Relaxed surfaces of Zr5C3N2 (R-3m)

Miller indices refer to the conventional cell with roughly a = 3.3 Å, c = 40.4 Å. A slab's termination, or an adsorbate's site, needn't be the most stable one. Unless it was free, the lattice is the bulk crystal's, which may come from another functional.

A (0001) slab (3 C, 2 N and 5 Zr atoms), relaxed in RPBE with the first 4 atoms held:
10
Lattice="3.3148 0 0 -1.6574 2.8707 0 0 0 27.1761" pbc="T T F"
Zr 0 0 11.534
N 0 1.914 12.91
Zr 1.657 0.957 14.295
C 0 0 15.586
N 0 0 7.921
Zr 0 1.914 8.706
C 1.657 0.957 10.371
Zr 0 1.914 16.964
C 1.657 0.957 18.437
Zr 0 0 19.595

A (0001) slab with H added as an adsorbate (9 C, 1 H, 6 N and 15 Zr atoms), relaxed in RPBE with the first 21 atoms held:
31
Lattice="0 5.7414 0 -4.9722 2.8707 0 0 0 27.1761" pbc="T T F"
Zr 0 0 6.331
Zr -1.657 2.871 6.331
Zr -3.315 5.741 6.331
C -1.657 0.957 7.49
C -3.315 3.828 7.49
C 0 3.828 7.49
Zr -3.315 1.914 8.962
Zr 0 1.914 8.962
Zr -1.657 4.785 8.962
C 0 0 10.34
C -1.657 2.871 10.34
C -3.315 5.741 10.34
Zr -1.657 0.957 11.631
Zr -3.315 3.828 11.631
Zr 0 3.828 11.631
N -3.315 1.914 13.016
N 0 1.914 13.016
N -1.657 4.785 13.016
Zr 0 0 14.392
Zr -1.657 2.871 14.392
Zr -3.315 5.741 14.392
C -1.652 0.954 15.58
C -3.321 3.824 15.58
C 0 3.834 15.58
Zr -3.276 1.891 17.194
Zr 0 1.958 17.194
Zr -1.696 4.762 17.194
N -1.657 2.871 18.029
N -3.315 5.741 18.029
N 0 0 18.135
H 0 0 19.163
